Relaxed structures: Fr2MgH4

In Fr2MgH4, every Mg atom was replaced by Ca, Zn or Cd. Each began in the structure of Fr2MgH4, and the atoms and the lattice relaxed within its symmetry.

Fr2MgH4 (I4/mmm), relaxed in SOGGA (VASP):
{"group": "I4/mmm", "cell": {"a": 4.255, "c": 14.796}, "sites": [["Fr", "4e", 0, 0, 0.3518], ["H", "4c", 0, 0.5, 0], ["H", "4e", 0, 0, 0.1305], ["Mg", "2a", 0, 0, 0]]}

Fr2MgH4 (I4/mmm), relaxed in r2SCAN+SOC (our DFT code):
{"group": "I4/mmm", "cell": {"a": 4.342, "c": 15.234}, "sites": [["Fr", "4e", 0, 0, 0.3525], ["H", "4c", 0, 0.5, 0], ["H", "4e", 0, 0, 0.1262], ["Mg", "2a", 0, 0, 0]]}

Fr2CaH4 (I4/mmm), relaxed in PBEsol (our DFT code):
{"group": "I4/mmm", "cell": {"a": 4.562, "c": 15.466}, "sites": [["Ca", "2a", 0, 0, 0], ["Fr", "4e", 0, 0, 0.3518], ["H", "4c", 0, 0.5, 0], ["H", "4e", 0, 0, 0.1472]]}

Fr2CaH4 (I4/mmm), relaxed in SOGGA (VASP):
{"group": "I4/mmm", "cell": {"a": 4.545, "c": 15.387}, "sites": [["Ca", "2a", 0, 0, 0], ["Fr", "4e", 0, 0, 0.3513], ["H", "4c", 0, 0.5, 0], ["H", "4e", 0, 0, 0.1478]]}

Fr2CaH4 (I4/mmm), relaxed in r2SCAN+SOC (our DFT code):
{"group": "I4/mmm", "cell": {"a": 4.627, "c": 15.802}, "sites": [["Ca", "2a", 0, 0, 0], ["Fr", "4e", 0, 0, 0.3507], ["H", "4c", 0, 0.5, 0], ["H", "4e", 0, 0, 0.1451]]}

Fr2ZnH4 (I4/mmm), relaxed in PBEsol (our DFT code):
{"group": "I4/mmm", "cell": {"a": 4.198, "c": 14.508}, "sites": [["Fr", "4e", 0, 0, 0.3565], ["H", "4c", 0, 0.5, 0], ["H", "4e", 0, 0, 0.1165], ["Zn", "2a", 0, 0, 0]]}

Fr2ZnH4 (I4/mmm), relaxed in SOGGA (VASP):
{"group": "I4/mmm", "cell": {"a": 4.159, "c": 14.425}, "sites": [["Fr", "4e", 0, 0, 0.3557], ["H", "4c", 0, 0.5, 0], ["H", "4e", 0, 0, 0.1175], ["Zn", "2a", 0, 0, 0]]}

Fr2ZnH4 (I4/mmm), relaxed in r2SCAN+SOC (our DFT code):
{"group": "I4/mmm", "cell": {"a": 4.299, "c": 14.781}, "sites": [["Fr", "4e", 0, 0, 0.3579], ["H", "4c", 0, 0.5, 0], ["H", "4e", 0, 0, 0.1136], ["Zn", "2a", 0, 0, 0]]}

Fr2CdH4 (I4/mmm), relaxed in PBEsol (our DFT code):
{"group": "I4/mmm", "cell": {"a": 4.372, "c": 14.832}, "sites": [["Cd", "2a", 0, 0, 0], ["Fr", "4e", 0, 0, 0.3557], ["H", "4c", 0, 0.5, 0], ["H", "4e", 0, 0, 0.129]]}

Fr2CdH4 (I4/mmm), relaxed in SOGGA (VASP):
{"group": "I4/mmm", "cell": {"a": 4.342, "c": 14.735}, "sites": [["Cd", "2a", 0, 0, 0], ["Fr", "4e", 0, 0, 0.3549], ["H", "4c", 0, 0.5, 0], ["H", "4e", 0, 0, 0.1301]]}

Fr2CdH4 (I4/mmm), relaxed in r2SCAN+SOC (our DFT code):
{"group": "I4/mmm", "cell": {"a": 4.463, "c": 15.057}, "sites": [["Cd", "2a", 0, 0, 0], ["Fr", "4e", 0, 0, 0.356], ["H", "4c", 0, 0.5, 0], ["H", "4e", 0, 0, 0.1273]]}

Fr2CdH4 (I4/mmm), held on the lattice of Fr2MgH4, relaxed in r2SCAN (our DFT code):
{"group": "I4/mmm", "cell": {"a": 4.349, "c": 15.228}, "sites": [["Cd", "2a", 0, 0, 0], ["Fr", "4e", 0, 0, 0.3541], ["H", "4c", 0, 0.5, 0], ["H", "4e", 0, 0, 0.1275]]}

Fr2CdH4 (I4/mmm), held on the lattice of Fr2MgH4, relaxed in PBEsol (our DFT code):
{"group": "I4/mmm", "cell": {"a": 4.281, "c": 14.906}, "sites": [["Cd", "2a", 0, 0, 0], ["Fr", "4e", 0, 0, 0.3536], ["H", "4c", 0, 0.5, 0], ["H", "4e", 0, 0, 0.1293]]}

Fr2CdH4 (I4/mmm), held on the lattice of Fr2MgH4, relaxed in SOGGA (VASP):
{"group": "I4/mmm", "cell": {"a": 4.254, "c": 14.791}, "sites": [["Cd", "2a", 0, 0, 0], ["Fr", "4e", 0, 0, 0.3528], ["H", "4c", 0, 0.5, 0], ["H", "4e", 0, 0, 0.1305]]}

Fr2CdH4 (I4/mmm), held on the lattice of Fr2MgH4, relaxed in r2SCAN+SOC (our DFT code):
{"group": "I4/mmm", "cell": {"a": 4.342, "c": 15.227}, "sites": [["Cd", "2a", 0, 0, 0], ["Fr", "4e", 0, 0, 0.354], ["H", "4c", 0, 0.5, 0], ["H", "4e", 0, 0, 0.1274]]}
